Relaxed surfaces of Hf2ZnB2 (P-6m2)

Miller indices refer to the conventional cell with roughly a = 3.1 Å, c = 7.7 Å. A slab's termination, or an adsorbate's site, needn't be the most stable one. Unless it was free, the lattice is the bulk crystal's, which may come from another functional.

A (11-25) slab (40 B, 40 Hf and 20 Zn atoms), relaxed in r2SCAN with the first 38 atoms held:
100
Lattice="10.8643 0 0 2.7161 11.2652 0 0 0 26.2597" pbc="T T F"
B 0.905 1.813 11.441
B 2.716 1.813 11.441
B 6.337 1.813 11.441
B 8.148 1.813 11.441
Hf 4.527 10.771 11.389
Hf 9.959 10.771 11.389
Hf 1.811 4.12 11.493
Hf 7.243 4.12 11.493
Zn 2.716 6.9 12.004
Zn 8.148 6.9 12.004
Hf 7.243 9.68 12.515
Hf 12.675 9.68 12.515
B 3.621 0.721 12.567
B 5.432 0.721 12.567
B 9.054 0.721 12.567
B 10.864 0.721 12.567
Hf 4.527 3.028 12.619
Hf 9.959 3.028 12.619
Zn 5.432 5.808 13.13
Zn 10.864 5.808 13.13
Hf 4.527 8.588 13.641
Hf 9.959 8.588 13.641
Hf 1.811 1.937 13.745
Hf 7.243 1.937 13.745
B 3.621 10.895 13.693
B 5.432 10.895 13.693
B 9.054 10.895 13.693
B 10.864 10.895 13.693
Zn 2.716 4.717 14.256
Zn 8.148 4.717 14.256
Hf 1.811 7.497 14.767
Hf 7.243 7.497 14.767
B 2.716 9.804 14.819
B 6.337 9.804 14.819
B 8.148 9.804 14.819
B 11.77 9.804 14.819
Hf 4.527 0.845 14.871
Hf 9.959 0.845 14.871
Hf 4.528 7.253 7.965
Hf 4.545 2.907 8.089
Hf 9.968 2.937 8.099
B 3.662 5.155 8.22
B 5.383 5.165 8.226
B 9.128 5.211 8.243
Hf 10.049 7.364 8.216
B 10.82 5.188 8.263
Zn 3.605 10.255 8.753
Hf 7.248 6.317 9.108
Hf 1.818 1.729 9.169
Hf 7.251 1.739 9.158
B 2.73 4.028 9.158
B 6.335 4.048 9.18
B 11.772 4.048 9.178
B 8.158 4.052 9.156
Hf 1.829 6.306 9.193
Zn 6.051 9.199 9.413
Zn 12.082 9.258 9.436
Zn 8.446 8.76 10.074
Hf 4.539 0.611 10.222
Hf 9.967 0.679 10.216
B 3.632 2.94 10.331
B 5.436 2.936 10.326
B 10.871 2.941 10.327
B 9.057 2.955 10.334
Zn 3.626 8.296 10.35
Hf 9.945 5.227 10.5
Hf 4.496 5.251 10.452
Zn 10.855 7.812 11.081
Zn 5.852 7.548 11.348
Zn 5.852 4.065 14.913
Zn 10.849 3.804 15.182
Hf 4.498 6.361 15.81
Hf 9.94 6.394 15.757
Zn 3.621 3.316 15.908
B 3.628 8.665 15.925
B 5.44 8.668 15.935
B 9.06 8.675 15.93
B 10.866 8.688 15.932
Hf 4.537 10.94 16.039
Hf 9.97 11.005 16.041
Zn 8.445 2.857 16.187
Zn 1.214 2.359 16.825
Zn 6.055 2.416 16.849
Hf 1.829 5.309 17.068
B 2.723 7.587 17.101
B 6.337 7.572 17.091
B 8.164 7.566 17.107
B 11.767 7.568 17.072
Hf 7.251 9.882 17.094
Hf 12.68 9.883 17.098
Hf 7.244 5.302 17.152
Zn 3.61 1.359 17.506
B 9.131 6.403 18.01
B 10.823 6.423 17.989
B 3.658 6.464 18.047
B 5.379 6.458 18.042
Hf 10.045 4.255 18.051
Hf 4.534 8.71 18.167
Hf 9.975 8.682 18.165
Hf 4.528 4.36 18.288

A (11-28) slab (24 B, 24 Hf and 12 Zn atoms), relaxed in r2SCAN with the first 26 atoms held:
60
Lattice="5.4321 0 0 0 14.9267 0 0 0 26.62" pbc="T T F"
Hf 4.527 1.791 11.195
Zn 2.716 5.701 11.472
B 0.905 13.165 11.472
B 2.716 13.165 11.472
Hf 4.527 9.612 11.749
Hf 1.811 0.473 12.045
Zn 0 4.383 12.322
B 0 11.847 12.322
B 3.621 11.847 12.322
Hf 1.811 8.294 12.599
Hf 4.527 14.082 12.895
Zn 2.716 3.065 13.172
B 0.905 10.529 13.172
B 2.716 10.529 13.172
Hf 4.527 6.976 13.448
Hf 1.811 12.764 13.744
Zn 0 1.748 14.021
B 0 9.211 14.021
B 3.621 9.211 14.021
Hf 1.811 5.658 14.298
Hf 4.527 11.446 14.594
Zn 2.716 0.43 14.871
B 0.905 7.893 14.871
B 2.716 7.893 14.871
Hf 4.527 4.34 15.148
Hf 1.811 10.128 15.444
Hf 1.802 1.346 7.61
B 0.983 3.446 8.235
B 2.612 3.447 8.225
Hf 4.525 14.893 8.405
B 3.613 2.217 8.927
B 5.416 2.21 8.908
Hf 4.493 4.455 9.24
Hf 1.806 13.616 9.184
B 0.906 0.914 9.812
B 2.709 0.907 9.8
Hf 4.534 12.269 10.052
Zn 3.298 7.671 10.183
Hf 1.791 3.165 10.424
B 0.001 14.489 10.63
B 3.621 14.494 10.638
Zn 0.241 6.743 10.786
Hf 1.83 10.921 10.879
Zn 0.432 14.617 15.433
B 0 6.571 15.72
B 3.621 6.561 15.713
Hf 1.795 2.97 16
Zn 3.72 13.65 16.23
Hf 4.524 8.795 16.3
B 0.906 5.208 16.515
B 2.713 5.214 16.53
Zn 0.723 12.409 16.738
Hf 4.496 1.755 16.85
Hf 1.794 7.387 17.179
B 3.614 3.892 17.341
Zn 3.353 11.448 17.261
B 5.421 3.9 17.361
Hf 4.525 6.063 17.967
Zn 1.12 10.118 18.007
Hf 1.809 4.712 18.664

A (20-23) slab (18 B, 18 Hf and 9 Zn atoms), relaxed in r2SCAN with the first 19 atoms held:
45
Lattice="3.1362 0 0 1.5681 18.1139 0 0 0 25.6059" pbc="T T F"
B 3.136 1.169 10.781
Hf 3.136 17.363 10.829
Hf 1.568 11.941 11.139
B 3.136 10.022 11.186
Zn 3.136 14.449 11.388
Hf 3.136 7.696 12.041
B 1.568 9.615 11.994
B 3.136 0.354 12.399
Hf 1.568 2.273 12.352
Zn 3.136 4.781 12.601
B 3.136 18.061 13.207
Hf 1.568 16.142 13.254
B 1.568 8.8 13.612
Hf 3.136 10.719 13.564
Zn 1.568 13.227 13.814
B 3.136 8.393 14.42
Hf 1.568 6.474 14.467
Hf 3.136 1.051 14.777
B 3.136 17.246 14.824
Hf 1.568 4.58 7.498
B 3.136 2.844 7.643
B 1.568 2.353 8.314
Hf 3.136 0.462 8.482
Hf 3.136 13.041 8.652
B 1.568 11.328 8.861
Zn 3.136 6.525 8.967
Zn 1.568 15.427 9.353
B 3.136 10.817 9.519
Hf 1.568 8.913 9.642
Hf 3.136 3.48 9.935
B 1.568 1.582 9.985
Zn 1.568 5.684 10.803
Zn 1.57 3.628 15.088
Hf 3.137 14.889 15.618
B 1.568 16.825 15.625
Hf 1.568 9.51 15.945
B 3.136 7.591 16.065
Zn 3.137 12.051 16.238
B 1.568 7.15 16.753
Hf 3.136 5.417 17.007
Zn 3.144 2.46 17.227
Hf 3.137 17.912 17.16
B 1.569 16.023 17.26
B 3.137 15.547 17.923
Hf 1.568 13.801 18.046

A (11-25) slab (40 B, 40 Hf and 20 Zn atoms), relaxed in r2SCAN with the first 38 atoms held:
100
Lattice="5.4321 0 0 0 22.5304 0 0 0 26.2597" pbc="T T F"
B 0.905 1.813 11.441
B 2.716 1.813 11.441
Hf 4.527 10.771 11.389
B 0 13.078 11.441
B 3.621 13.078 11.441
Hf 1.811 22.036 11.389
Hf 1.811 4.12 11.493
Hf 4.527 15.385 11.493
Zn 2.716 6.9 12.004
Zn 0 18.165 12.004
Hf 1.811 9.68 12.515
Hf 4.527 20.945 12.515
B 0 0.721 12.567
B 3.621 0.721 12.567
Hf 4.527 3.028 12.619
B 0.905 11.986 12.567
B 2.716 11.986 12.567
Hf 1.811 14.293 12.619
Zn 0 5.808 13.13
Zn 2.716 17.073 13.13
Hf 4.527 8.588 13.641
Hf 1.811 19.853 13.641
Hf 1.811 1.937 13.745
B 0 10.895 13.693
B 3.621 10.895 13.693
Hf 4.527 13.202 13.745
B 0.905 22.16 13.693
B 2.716 22.16 13.693
Zn 2.716 4.717 14.256
Zn 0 15.982 14.256
Hf 1.811 7.497 14.767
B 0.905 9.804 14.819
B 2.716 9.804 14.819
Hf 4.527 18.762 14.767
B 0 21.069 14.819
B 3.621 21.069 14.819
Hf 4.527 0.845 14.871
Hf 1.811 12.11 14.871
Hf 1.863 18.55 8.048
Hf 4.54 2.926 8.096
Hf 4.575 7.314 8.093
Hf 1.826 14.166 8.093
B 3.676 5.187 8.227
B 5.379 5.18 8.248
B 0.965 16.424 8.22
B 2.673 16.42 8.234
Zn 1.077 21.57 8.701
B 2.728 4.044 9.146
Hf 1.819 6.314 9.145
Hf 4.539 17.555 9.128
Hf 1.814 1.749 9.169
B 0.902 4.052 9.177
Hf 4.545 12.992 9.159
B 0.01 15.288 9.16
B 3.619 15.297 9.183
Zn 3.58 20.489 9.399
Zn 0.834 9.244 9.471
Hf 4.544 0.643 10.217
Zn 3.267 8.579 10.209
Hf 1.817 11.893 10.219
B 0.004 2.938 10.328
B 3.631 2.948 10.333
B 0.913 14.203 10.333
B 2.723 14.197 10.327
Zn 0.624 19.7 10.269
Hf 4.491 5.239 10.476
Hf 1.782 16.504 10.462
Zn 2.998 18.895 11.25
Zn 0.241 7.624 11.266
Zn 0.282 3.986 15.01
Zn 2.957 15.258 14.993
Hf 4.498 6.377 15.797
Hf 1.775 17.642 15.784
B 0.007 8.685 15.932
B 3.63 8.679 15.927
B 0.915 19.933 15.927
B 2.72 19.943 15.931
Zn 3.34 3.182 15.99
Hf 4.533 10.989 16.041
Hf 1.828 22.238 16.042
Zn 0.551 14.303 16.051
Zn 3.55 13.637 16.789
Zn 0.864 2.393 16.861
Hf 1.823 5.327 17.131
B 0.903 7.585 17.077
B 2.726 7.594 17.099
Hf 1.829 9.889 17.101
Hf 4.535 16.567 17.114
B 0.012 18.837 17.114
B 3.618 18.83 17.083
Hf 4.53 21.132 17.091
Zn 3.793 1.311 17.559
B 3.681 6.457 18.04
B 5.389 6.462 18.026
B 0.96 17.694 18.033
B 2.663 17.702 18.012
Hf 4.579 4.332 18.212
Hf 4.542 8.716 18.166
Hf 1.859 15.567 18.167
Hf 1.824 19.956 18.164

A (11-25) slab (20 B, 20 Hf and 10 Zn atoms), relaxed in r2SCAN with the first 20 atoms held:
50
Lattice="5.4321 0 0 2.7161 11.2652 0 0 0 25.7489" pbc="T T F"
Zn 5.432 7.991 10.878
B 0.905 1.813 11.441
B 2.716 1.813 11.441
Hf 4.527 10.771 11.389
Hf 1.811 4.12 11.493
Zn 2.716 6.9 12.004
Hf 7.243 9.68 12.515
B 3.621 0.721 12.567
B 5.432 0.721 12.567
Hf 4.527 3.028 12.619
Zn 5.432 5.808 13.13
Hf 4.527 8.588 13.641
Hf 1.811 1.937 13.745
B 3.621 10.895 13.693
B 5.432 10.895 13.693
Zn 2.716 4.717 14.256
Hf 1.811 7.497 14.767
B 2.716 9.804 14.819
B 6.337 9.804 14.819
Hf 4.527 0.845 14.871
Hf 4.536 2.928 8.096
Hf 4.514 7.323 8.059
B 3.649 5.189 8.236
B 5.352 5.182 8.232
Zn 3.776 10.353 8.605
Zn 6.27 9.433 9.013
Hf 1.776 6.312 9.144
Hf 1.822 1.746 9.174
B 2.717 4.047 9.153
B 6.32 4.059 9.181
Hf 4.557 0.647 10.215
Zn 3.042 8.586 10.178
B 5.432 2.945 10.327
B 3.63 2.955 10.336
Hf 4.505 5.262 10.475
Zn 5.657 3.977 15.018
Hf 4.491 6.385 15.778
B 3.628 8.681 15.926
B 5.437 8.686 15.932
Hf 4.532 10.987 16.04
Zn 3.251 3.024 16.077
Zn 0.818 2.357 16.804
Hf 1.817 5.31 17.114
B 2.72 7.59 17.099
B 6.33 7.579 17.075
Hf 7.259 9.886 17.106
B 3.673 6.445 18.026
B 5.379 6.45 18.009
Hf 4.576 4.324 18.17
Hf 4.537 8.707 18.162

A (11-24) slab (18 B, 18 Hf and 9 Zn atoms), relaxed in r2SCAN with the first 15 atoms held:
45
Lattice="5.4321 0 0 0 10.2359 0 0 0 26.9882" pbc="T T F"
Hf 1.811 2.612 12.053
B 0.905 0.313 12.255
B 2.716 0.313 12.255
Zn 2.716 5.431 12.255
Hf 1.811 8.251 12.457
Hf 4.527 1.651 13.292
Zn 0 4.47 13.494
B 0 9.588 13.494
B 3.621 9.588 13.494
Hf 4.527 7.29 13.696
Hf 1.811 0.69 14.531
Zn 2.716 3.509 14.733
B 0.905 8.627 14.733
B 2.716 8.627 14.733
Hf 1.811 6.329 14.935
Hf 1.804 2.038 7.587
B 3.622 3.137 8.544
B 5.409 3.127 8.544
Hf 4.539 0.926 8.738
Hf 1.797 4.484 9.401
B 0.91 2.26 9.805
B 2.704 2.258 9.793
Zn 0.935 7.532 9.758
Hf 1.816 10.215 9.97
Zn 3.475 6.775 10.329
Hf 4.499 3.609 10.718
B 0.002 1.292 11.014
B 3.627 1.298 11.019
Hf 4.559 9.224 11.231
Zn 0.298 5.959 11.52
Zn 0.298 2.982 15.469
Hf 4.559 9.952 15.757
B 0.002 7.648 15.974
B 3.627 7.642 15.969
Hf 4.499 5.332 16.27
Zn 3.475 2.166 16.66
Hf 1.816 8.962 17.018
Zn 0.935 1.408 17.23
B 0.91 6.681 17.183
B 2.704 6.683 17.195
Hf 1.797 4.457 17.587
Hf 4.539 8.015 18.25
B 3.622 5.803 18.444
B 5.409 5.814 18.444
Hf 1.804 6.902 19.401

A (11-24) slab (28 B, 28 Hf and 14 Zn atoms), relaxed in r2SCAN with the first 10 atoms held:
70
Lattice="5.4321 0 0 0 10.2359 0 0 0 33.1842" pbc="T T F"
Hf 4.527 9.965 15.771
Zn 0 2.548 15.973
B 0 7.666 15.973
B 3.621 7.666 15.973
Hf 4.527 5.368 16.174
Hf 1.811 9.004 17.01
Zn 2.716 1.588 17.212
B 0.905 6.705 17.212
B 2.716 6.705 17.212
Hf 1.811 4.407 17.414
Hf 1.881 2.083 7.592
B 3.702 3.191 8.543
B 0.05 3.195 8.552
Hf 4.574 0.983 8.718
Hf 1.873 4.524 9.382
B 0.969 2.3 9.788
B 2.768 2.307 9.793
Hf 1.828 0.007 9.935
Zn 0.359 6.841 10.516
Hf 4.612 3.704 10.722
B 0.041 1.344 11.002
B 3.669 1.336 10.994
Zn 3.405 6.399 11.063
Hf 4.542 9.253 11.207
Hf 1.887 2.634 12.031
B 0.928 0.363 12.234
B 2.74 0.351 12.232
Zn 1.323 5.416 12.24
Hf 1.82 8.315 12.442
Hf 4.549 1.667 13.265
Zn 3.613 4.605 13.326
B 0.008 9.613 13.479
B 3.638 9.619 13.488
Hf 4.572 7.301 13.653
Zn 0.591 3.985 14.127
Hf 1.796 0.695 14.519
B 0.917 8.642 14.728
B 2.732 8.635 14.722
Hf 1.855 6.352 14.934
Zn 2.945 3.151 15.184
Zn 0.229 0.985 18.001
Hf 4.571 8.02 18.25
B 0.016 5.737 18.462
B 3.633 5.73 18.456
Hf 4.512 3.441 18.665
Zn 3.308 0.151 19.057
Hf 1.856 7.071 19.531
B 0.922 4.753 19.696
B 2.724 4.759 19.705
Hf 1.833 2.469 19.919
Zn 0.897 9.766 19.858
Hf 4.536 6.057 20.742
B 3.644 3.773 20.95
Zn 4.039 8.956 20.944
B 0.024 3.785 20.952
Hf 4.603 1.502 21.153
Hf 1.826 5.119 21.977
Zn 0.689 7.973 22.121
B 0.953 2.8 22.19
B 2.757 2.792 22.182
Hf 1.896 0.432 22.463
Zn 3.075 7.531 22.668
Hf 4.544 4.129 23.249
B 0.052 1.829 23.392
B 3.686 1.836 23.396
Hf 4.589 9.848 23.802
Hf 1.858 3.153 24.466
B 0.986 0.945 24.641
B 2.766 0.941 24.632
Hf 4.597 2.053 25.593
